Relaxed structures: amorphous As41Te39.5Se19.5

A learned potential made each cell by melting and quenching, and set its density. DFT then relaxed only the atoms.

A cell of the glass (As32Se15Te31), relaxed in r2SCAN-D3:
78
Lattice="13.5606 0 0 0 13.5606 0 0 0 13.5606" pbc="T T T"
As 11.727 0.323 0.437
Se 7.402 1.787 0.435
Se 5.326 4.719 0.413
Te 8.772 3.902 0.989
Te 5.553 7.212 1.002
As 8.893 8.751 1.117
Te 6.695 11.683 1.314
Se 10.473 6.9 1.4
As 13.49 12.422 1.471
Se 0.388 6.466 1.753
Te 12.22 10.132 1.858
Te 3.821 13.552 1.942
Te 1.555 1.595 2.031
As 2.296 5.066 2.38
Te 5.052 3.341 2.845
Te 10.978 1.203 2.855
As 2.839 11.284 2.922
As 3.825 6.962 2.963
Te 5.269 10.114 3.07
As 9.922 11.49 3.317
Se 8.998 9.237 3.498
As 12.953 13.319 3.818
As 12.942 6.891 3.879
As 7.485 0.863 4.004
Se 7.459 6.17 4
As 5.208 5.471 4.434
As 5.128 1.277 4.839
Te 1.388 8.285 4.85
Se 11.778 11.454 4.893
Se 8.03 12.266 4.902
Se 2.386 11.93 5.211
Te 13.26 4.646 5.311
Se 9.74 3.481 5.644
Te 2.276 4.449 6.105
As 4.499 12.593 6.061
As 8.212 1.699 6.21
As 7.69 6.43 6.39
Te 10.31 6.392 6.521
Te 4.629 8.672 6.607
Te 7.465 9.013 6.843
As 11.026 0.312 6.933
Te 5.932 2.814 6.876
Te 10.63 9.114 7.147
As 11.284 2.778 7.389
Te 0.71 8.228 7.497
Se 13.27 13.497 7.733
As 2.295 6.196 8.129
Se 3.602 13.527 8.053
As 4.717 6.69 8.306
As 5.938 13.463 8.768
Te 9.797 12.918 9.03
Se 6.076 11.06 9.223
Se 9.906 3.07 9.321
As 13.248 1.283 9.73
Te 10.838 8.36 9.844
Te 12.908 4.843 9.965
As 3.141 9.952 10.143
Te 3.395 3.578 10.203
As 1.809 5.606 10.504
As 10.805 1.201 10.559
Te 8.205 8.322 10.612
Te 4.532 7.773 10.692
Te 12.843 10.844 10.72
As 5.626 0.168 11.217
As 1.031 8.945 11.152
As 7.198 11.743 11.247
Te 7.32 2.111 11.449
Te 0.682 13.181 11.541
Te 8.23 5.706 12.177
As 3.602 11.142 12.303
Te 12.199 4.376 12.571
As 10.696 6.532 12.581
Te 2.378 2.498 12.841
As 5.916 10.265 12.766
Se 10.031 12.368 13.197
As 10.712 10.028 13.345
As 2.917 4.984 13.531
Te 2.132 9.313 13.523

A cell of the glass (As32Se15Te31), relaxed in r2SCAN-D3:
78
Lattice="13.5606 0 0 0 13.5606 0 0 0 13.5606" pbc="T T T"
Te 13.471 0.958 0.089
As 3.609 2.757 0.635
As 11.943 10.738 0.618
Te 6.691 1.307 0.661
Te 1.729 4.562 0.659
As 7.825 7.409 0.657
As 12.694 8.358 0.657
Se 3.162 7.967 1.505
Te 7.597 4.949 1.609
As 1.579 10.93 1.574
Te 3.288 12.786 2.128
As 10.938 7.793 2.342
Te 10.863 1.187 2.634
Se 7.411 8.773 2.624
As 5.469 6.024 2.698
Te 10.98 10.341 3.001
As 12.964 4.307 3.199
As 2.328 9.274 3.336
Se 4.329 4.208 3.778
Te 1.766 1.856 3.93
Te 12.706 6.818 3.987
Te 8.786 13.547 3.978
Te 6.921 2 4.188
Se 11.016 3.217 4.247
As 2.52 5.693 4.312
As 6.789 7.294 4.421
Te 4.546 10.3 4.453
Se 8.755 5.89 4.62
As 0.372 12.364 4.689
As 0.916 3.965 5.144
Te 0.164 9.964 5.809
Se 10.449 8.781 6.108
As 11.924 12.684 6.134
Te 2.419 13.283 6.101
As 8.024 2.956 6.395
Te 8.389 10.527 6.376
Te 6.092 12.972 6.536
Te 3.511 6.888 6.595
Se 6.301 4.631 6.704
As 3.212 10.725 6.734
As 9.346 6.793 6.822
Te 11.872 1.599 7.084
Te 11.61 5.359 7.121
Te 6.803 8.667 7.592
As 1.299 7.162 7.941
As 13.253 11.571 7.894
Se 3.135 3.505 8.146
Te 7.405 1.143 8.235
As 5.016 11.421 8.368
As 5.436 4.132 8.869
Se 11.513 10.311 9.016
Se 4.936 6.469 9.302
Te 2.388 9.181 9.311
Te 1.534 4.92 9.441
Se 11.888 6.714 9.373
Te 9.113 4.038 9.488
Te 12.527 0.857 9.644
Te 3.388 13.04 9.654
As 11.713 4.362 9.999
Te 8.25 8.518 10.031
As 10.303 13.171 10.345
As 6.731 6.565 11.103
As 11.888 11.416 11.105
Te 7.046 11.657 11.524
As 5.931 1.487 11.69
Te 1.174 8.801 11.835
Se 4.194 3.129 11.891
Te 8.106 4.345 12.017
As 4.697 12.915 11.961
Te 11.071 7.739 12.209
Se 9.871 0.917 12.327
As 0.406 3.23 12.389
As 10.173 10.212 12.442
Se 11.872 4.404 12.528
Se 5.681 7.48 13.037
As 3.025 9.782 13.425
As 2.512 0.562 13.539
As 8.334 12.962 13.452

A cell of the glass (As32Se16Te31), relaxed in r2SCAN-D3:
79
Lattice="13.6192 0 0 0 13.6192 0 0 0 13.6192" pbc="T T T"
Se 1.626 13.466 0.008
As 7.665 0.091 0.08
As 5.488 9.715 0.129
Te 11.165 12.722 0.201
As 2.604 2.036 0.364
Te 8.411 5.63 0.737
As 9.487 10.846 0.8
Se 4.271 7.794 0.967
As 2.979 11.776 1.101
As 10.585 2.35 1.527
Te 11.274 9.045 1.6
Te 7.928 2.043 1.788
Te 0.439 2.366 1.88
Te 0.189 10.195 1.945
Se 4.944 12.803 1.852
Te 4.327 1.843 2.346
Se 3.728 4.534 2.33
Te 10.533 4.874 2.309
Te 7.937 8.449 2.65
As 13.232 12.573 2.975
As 1.513 4.502 3.082
Te 0.655 7.171 3.121
Te 8.386 11.228 3.214
As 5.65 8.024 3.942
As 10.284 0.04 4.285
Te 1.716 13.01 4.484
As 11.882 11.872 4.937
Te 12.004 1.922 5.059
Se 6.696 6.229 5.133
Te 5.939 2.397 5.421
Se 1.795 4.04 5.387
As 10.876 7.681 5.373
Te 5.939 10.237 5.477
As 13.404 7.461 5.603
Te 5.1 13.409 5.731
As 13.25 4.963 6.053
As 13.297 13.476 6.227
As 8.801 13.539 6.269
Se 8.355 2.266 6.402
As 4.923 5.419 6.54
Te 10.097 5.484 6.633
As 2.602 10.404 6.605
Te 2.995 7.544 6.842
Se 10.512 9.15 7.233
Se 0.527 10.864 7.828
As 5.901 9.367 7.989
Te 10.613 13.418 8.219
As 2.402 0.275 8.299
As 4.786 13.114 8.347
Se 6.416 5.537 8.388
As 13.268 2.478 8.581
Te 0.462 4.976 8.568
As 3.954 10.755 8.633
Te 7.657 11.242 8.621
As 12.083 8.058 8.654
Te 10.637 2.531 8.905
As 10.864 5.853 9.113
Te 3.3 7.633 9.57
As 1.471 12.091 9.732
As 4.935 4.302 9.881
Te 6.708 2.3 10.081
Te 2.736 1.775 10.404
Te 8.653 6.618 10.36
Se 11.618 9.355 10.623
Se 13.075 13.27 10.574
As 0.171 1.931 10.928
Te 8.162 10.69 11.348
Se 0.181 9.118 11.451
Se 6.633 8.713 11.823
Te 5.691 0.634 12.04
As 9.545 0.342 12.115
Te 5.421 5.102 12.32
Se 11.776 5.977 12.301
As 3.577 6.96 12.385
Te 10.582 2.688 12.504
Se 3.719 10.855 12.585
As 9.77 7.273 12.656
Te 1.524 5.422 12.825
As 13.43 7.444 13.226

A cell of the glass (As32Se15Te31), relaxed in r2SCAN-D3:
78
Lattice="13.5606 0 0 0 13.5606 0 0 0 13.5606" pbc="T T T"
As 9.887 2.112 0.599
Te 0.231 0.786 0.731
As 12.398 6.126 0.716
Te 4.113 5.79 1.032
Se 0.95 10.883 1.037
As 12.139 10.368 1.153
Se 5.234 8.995 1.375
Te 3.97 0.143 1.534
Te 1.173 3.173 1.656
Se 9.044 4.122 1.733
As 1.693 8.721 1.845
As 8.996 10.254 1.805
As 5.137 3.537 1.92
As 6.553 10.955 1.978
Te 9.064 7.628 2.261
As 7.242 0.82 2.522
Te 12.754 7.968 2.604
Te 9.561 13.067 2.929
As 3.307 2.193 2.955
Te 11.829 1.059 3.355
As 8.225 2.9 3.622
As 5.089 8.31 3.691
Se 6.187 4.142 4.013
Te 2.636 9.19 4.238
Se 6.417 10.326 4.303
Te 1.802 5.2 4.551
As 11.883 4.265 4.847
Se 0.273 11.77 5.086
As 5.05 13.449 5.1
Te 10.52 10.578 5.452
As 12.469 0.109 5.738
As 1.041 1.4 5.653
Se 11.914 6.44 5.937
Te 8.019 7.109 5.858
Te 7.533 0.238 6.006
As 12.939 9.787 6.072
As 0.345 3.715 6.187
As 4.344 1.896 6.435
Te 10.086 3.036 6.365
Te 3.602 5.783 6.562
Se 3.902 12.036 6.687
As 8.783 9.361 7.003
As 9.994 6.083 7.323
As 6.642 2.282 7.366
Se 1.24 0.912 7.992
As 3.562 0.335 8.195
Te 1.814 7.076 8.224
Se 10.315 8.248 8.501
As 13.104 9.743 8.61
Te 11.66 3.102 8.728
As 3.456 8.994 8.895
As 6.713 11.084 8.968
Te 1.787 10.991 9.124
Se 11.744 11.621 9.303
Se 4.717 4.488 9.511
Te 8.572 12.897 9.672
Te 6.531 1.142 9.791
Te 8.366 5.135 10.045
Te 7.372 8.832 10.236
As 9.628 2.816 10.42
Te 12.753 5.925 10.481
Se 5.024 11.617 10.63
Te 0.685 3.481 10.844
Se 3.615 8.184 11.152
As 6.306 4.177 11.344
As 3.013 4.511 11.303
As 12.77 11.543 11.514
Te 1.708 0.546 11.806
As 5.445 9.57 11.863
Se 11.002 3.227 12.345
As 11.558 9.415 12.462
Te 3.79 2.166 12.558
Te 0.491 7.208 12.594
As 9.308 10.533 12.864
Te 6.354 6.26 13.021
Te 10.947 12.682 13.035
Te 9.998 6.94 13.296
Te 7.522 1.137 13.472

A cell of the glass (As34Se16Te32), relaxed in r2SCAN-D3:
82
Lattice="13.7795 0 0 0 13.7795 0 0 0 13.7795" pbc="T T T"
Se 10.29 3.324 0.265
As 1.191 0.277 0.778
As 6.385 6.942 0.883
As 6.412 10.243 1.13
As 2.606 8.905 1.306
Te 2.502 3.941 1.467
Se 4.741 11.927 1.453
As 10.455 1.363 1.912
Te 13.556 12.275 2.099
Se 6.225 4.97 2.297
As 0.821 2.115 2.384
Te 11.102 9.945 2.475
Te 12.913 7.279 2.679
Se 8.41 2.121 2.796
Te 1.634 10.544 3.151
Te 9.931 12.396 3.321
Te 8.968 8.318 3.529
Te 11.141 5.355 3.556
Te 1.726 5.549 3.562
Te 7.018 10.229 3.722
Te 2.627 1.048 3.917
Te 11.953 1.802 4.35
Te 6.971 5.821 4.564
As 8.29 0.935 4.905
Se 3.471 8.171 5.009
As 11.985 12.902 4.957
Te 5.95 2.06 5.334
Se 3.438 4.512 5.342
Te 5.027 13.225 5.632
As 12.483 8.887 5.707
As 4.744 6.38 6.008
Te 9.92 2.685 6.058
As 11.693 5.463 6.148
As 13.743 6.834 6.156
Te 1.247 0.721 6.334
Se 0.297 10.581 6.264
As 9.723 10.595 6.428
As 4.144 9.974 6.484
As 9.797 6.939 6.864
Te 10.741 12.822 7.297
As 7.609 11.381 7.412
Te 6.359 9.078 7.616
As 3.31 13.403 7.634
As 11.031 8.908 7.733
As 1.592 4.534 8.533
Te 7.909 3.787 8.554
Se 3.073 9.689 8.621
As 0.648 10.023 8.578
Te 13.461 2.643 8.674
Te 4.228 1.784 8.801
Te 0.17 6.706 8.777
Te 9.719 5.749 9.249
Te 5.595 5.168 9.4
Se 0.288 12.289 9.386
As 7.912 0.496 9.599
Se 7.88 11.82 9.767
As 5.616 0.572 10.672
As 6.785 7.1 10.718
Te 12.118 3.677 10.845
Se 2.225 4.69 10.874
As 10.755 9.922 10.918
As 4.379 7.772 11.237
As 1.738 2.332 11.255
Se 9.459 0.671 11.436
Se 1.181 9.395 11.47
Te 11.433 7.437 11.681
As 0.49 11.739 11.749
As 5.384 2.68 11.949
Te 5.041 10.203 11.948
As 8.582 9.546 12.108
As 8.66 2.789 12.387
Te 11.845 11.39 12.726
As 13.734 3.089 12.798
As 7.737 6.003 12.782
Se 3.399 1.679 12.951
Se 13.064 0.772 13.163
Te 4.079 6.525 13.507
As 9.496 7.663 13.482
Te 0.436 8.222 13.672
As 3.166 10.904 13.69
Te 8.299 11.629 13.694
Se 6.833 1.973 13.751

A cell of the glass (As32Se15Te31), relaxed in r2SCAN-D3:
78
Lattice="13.5606 0 0 0 13.5606 0 0 0 13.5606" pbc="T T T"
Se 2.392 4.083 0.26
As 11.916 6.66 0.767
Te 5.913 4.437 0.947
Te 8.401 12.375 0.914
As 1.462 0.567 0.962
Se 4.443 10.834 1.291
Se 3.818 0.752 1.405
As 6.359 9.408 1.409
As 8 3.121 1.805
As 2.596 9.333 1.823
As 3.773 3.128 2.013
Se 0.227 6.823 2.244
As 11.764 12.323 2.169
As 9.255 5.081 2.719
As 9.593 9.229 2.686
Se 3.717 7.469 2.859
As 7.724 10.855 2.951
Te 0.583 12.921 3.2
Te 10.2 0.593 3.268
Te 0.675 2.962 3.271
Se 7.497 6.567 3.434
Se 11.481 10.45 3.641
Te 6.563 2.013 3.819
As 12.8 6.125 4.32
As 9.175 7.787 4.665
As 1.327 4.926 4.871
Te 9.989 4.035 4.986
As 4.308 8.443 5.039
Te 2.758 10.564 5.026
As 4.899 12.179 5.103
As 13.245 1.763 5.435
Te 4.013 1.034 5.57
Te 9.134 13.028 5.573
Te 13.361 8.246 5.787
As 7.703 3.134 5.906
Te 7.393 8.863 6.316
Te 5.081 5.127 6.514
As 3.085 6.891 6.609
As 0.136 3.882 6.754
As 1.461 0.685 6.85
Te 12.378 11.836 6.921
Se 8.988 1.435 7.157
Te 5.748 11.646 7.555
Te 9.748 9.604 7.78
As 1.987 2.853 8.024
Te 12.455 6.643 7.995
Te 1.137 10.668 8.027
Se 12.759 0.464 8.137
Te 3.582 8.342 8.752
As 3.922 13.082 8.772
Te 8.138 4.358 9.125
As 5.615 5.204 9.1
As 6.046 7.658 9.331
Te 8.59 11.714 9.278
As 5.088 1.644 9.387
Te 11.894 3.909 9.563
Te 11.069 8.212 9.904
As 0.776 2.901 10.237
Te 1.84 5.281 10.383
Se 0.362 10.687 10.466
Se 6.975 0.771 10.607
Te 10.986 1.042 10.635
Se 3.965 11.855 10.854
As 1.665 12.585 11.153
Se 3.596 1.892 11.293
As 7.487 2.999 11.333
Te 10.429 11.914 11.325
As 3.821 4.244 11.866
As 10.691 4.568 11.878
Te 5.491 7.625 11.955
As 9.613 2.4 12.472
Te 9.342 9.072 12.562
Te 13.057 8.411 12.71
Te 7.906 6.636 12.756
As 7.18 10.577 12.941
Te 2.244 8.034 13.036
Se 1.335 11.969 13.446
Se 12.407 4.429 13.522
